Relaxed structures: P42/mnm MoO2(101) on P63/mmc Ti3Al(0001)

2 cells of MoO2(101) on 2 of Ti3Al(0001), with [10-1] along [11-20]; the film is strained by +2.4% and +1.2% in the plane and −1.2% along its normal. The learned potential PET-MAD placed the film on the substrate, for up to three pairs of terminations. DFT then relaxed up to 6 Å on each side of the interface, with the rest of the substrate held and the rest of the film rigid, and the same atoms of each slab alone.

The interface (10 Al, 20 Mo, 40 O and 30 Ti atoms), relaxed in r2SCAN+rVV10:
100
Lattice="5.7405 0 0 0 9.9428 0 0 0 34.56" pbc="T T F"
Al 5.736 3.312 6.531
Al 2.866 8.283 6.531
Ti 1.517 0.874 6.638
Ti 4.214 0.877 6.631
Ti 2.867 3.208 6.635
Ti 1.344 5.848 6.631
Ti 4.387 5.845 6.638
Ti 5.737 8.179 6.635
Ti 0.002 1.684 8.86
Al 2.871 1.658 8.917
Ti 1.416 4.131 8.859
Ti 4.327 4.133 8.862
Al 0.001 6.63 8.917
Ti 2.872 6.656 8.86
Ti 1.457 9.104 8.862
Ti 4.286 9.103 8.859
Ti 1.465 0.846 11.202
Ti 4.276 0.846 11.202
Al 0 3.314 11.202
Ti 2.87 3.28 11.202
Ti 1.405 5.817 11.202
Ti 4.335 5.817 11.202
Ti 0 8.251 11.202
Al 2.87 8.286 11.202
Al 2.9 1.639 13.483
Ti 0.011 1.658 13.452
Ti 1.426 4.115 13.527
Ti 4.326 4.138 13.494
Ti 2.841 6.637 13.466
Al 5.701 6.615 13.453
Ti 1.44 9.107 13.493
Ti 4.282 9.113 13.522
Al 0.004 3.358 15.725
Al 2.842 8.274 15.683
Ti 1.422 0.927 15.794
Ti 1.356 5.928 15.799
Ti 4.357 0.848 15.856
Ti 4.11 5.799 15.868
O 5.538 6.51 16.944
O 2.705 5.183 17.114
O 0.115 0.319 17.224
O 3.007 1.359 17.239
Ti 2.459 3.242 17.379
Ti 5.077 8.367 17.375
Mo 2.087 9.544 17.887
Mo 5.004 2.239 17.952
Mo 2.656 7.008 18.101
Mo 0.787 5.141 18.16
O 0.949 8.098 18.739
O 1.01 3.088 18.766
O 3.769 3.46 18.831
O 3.826 8.677 18.787
O 5.08 5.776 19.575
O 2.101 0.679 19.75
O 2.109 5.666 19.692
O 4.979 1.052 19.769
Mo 3.768 4.557 20.546
Mo 0.901 2.056 20.565
Mo 0.832 7.103 20.577
Mo 3.758 9.658 20.579
O 2.443 3.231 21.107
O 5.323 3.443 21.113
O 2.427 8.22 21.092
O 5.289 8.448 21.093
O 3.341 5.709 22.105
O 0.451 5.975 22.143
O 3.335 0.751 22.179
O 0.471 0.986 22.164
Mo 2.042 2.113 22.722
Mo 4.912 4.599 22.722
Mo 2.042 7.084 22.722
Mo 4.912 9.57 22.722
O 3.729 3.112 23.435
O 0.859 3.595 23.44
O 3.729 8.083 23.435
O 0.859 8.567 23.44
O 4.931 0.64 24.489
O 2.06 1.096 24.487
O 4.931 5.612 24.489
O 2.06 6.068 24.487
Mo 3.756 2.042 25.215
Mo 0.886 4.663 25.215
Mo 3.756 7.013 25.215
Mo 0.886 9.634 25.215
O 5.346 3.205 25.756
O 2.474 3.501 25.751
O 5.346 8.177 25.756
O 2.474 8.473 25.751
O 0.523 0.735 26.92
O 3.391 0.999 26.913
O 0.523 5.706 26.92
O 3.391 5.97 26.913
Mo 4.939 2.279 27.361
Mo 2.067 4.422 27.36
Mo 4.939 7.25 27.361
Mo 2.067 9.393 27.36
O 0.8 3.251 28.066
O 3.67 3.454 28.063
O 0.8 8.223 28.066
O 3.67 8.425 28.063

The strained slab of P42/mnm MoO2(101) alone (20 Mo and 40 O atoms), relaxed in r2SCAN+rVV10:
60
Lattice="5.7405 0 0 0 9.9428 0 0 0 24" pbc="T T F"
O 0.055 0.717 6.783
O 2.926 0.769 6.783
O 0.055 5.689 6.784
O 2.926 5.741 6.783
Mo 4.327 1.851 7.321
Mo 1.457 4.607 7.321
Mo 4.327 6.822 7.321
Mo 1.457 9.578 7.321
O 0.542 3.067 7.913
O 3.413 3.392 7.913
O 0.542 8.038 7.913
O 3.413 8.364 7.913
O 1.653 0.526 9.027
O 4.523 0.961 9.027
O 1.653 5.497 9.028
O 4.523 5.932 9.027
Mo 0.466 1.998 9.766
Mo 3.336 4.46 9.765
Mo 0.466 6.969 9.766
Mo 3.336 9.431 9.765
O 2.076 3.071 10.292
O 4.947 3.387 10.293
O 2.076 8.043 10.292
O 4.946 8.358 10.293
O 2.91 0.585 11.365
O 0.04 0.901 11.365
O 2.91 5.556 11.365
O 0.04 5.872 11.365
Mo 1.64 1.986 11.923
Mo 4.51 4.472 11.923
Mo 1.64 6.958 11.923
Mo 4.51 9.444 11.923
O 3.327 2.985 12.636
O 0.457 3.469 12.641
O 3.327 7.957 12.636
O 0.457 8.44 12.641
O 4.529 0.514 13.69
O 1.658 0.97 13.688
O 4.529 5.485 13.69
O 1.658 5.941 13.688
Mo 3.354 1.915 14.416
Mo 0.484 4.536 14.417
Mo 3.354 6.887 14.416
Mo 0.484 9.507 14.417
O 4.944 3.079 14.957
O 2.072 3.375 14.952
O 4.944 8.05 14.957
O 2.072 8.346 14.952
O 0.121 0.608 16.121
O 2.989 0.872 16.114
O 0.121 5.58 16.121
O 2.989 5.843 16.114
Mo 4.537 2.152 16.562
Mo 1.665 4.295 16.561
Mo 4.537 7.123 16.562
Mo 1.665 9.267 16.561
O 0.398 3.125 17.267
O 3.268 3.327 17.264
O 0.398 8.096 17.267
O 3.268 8.299 17.264
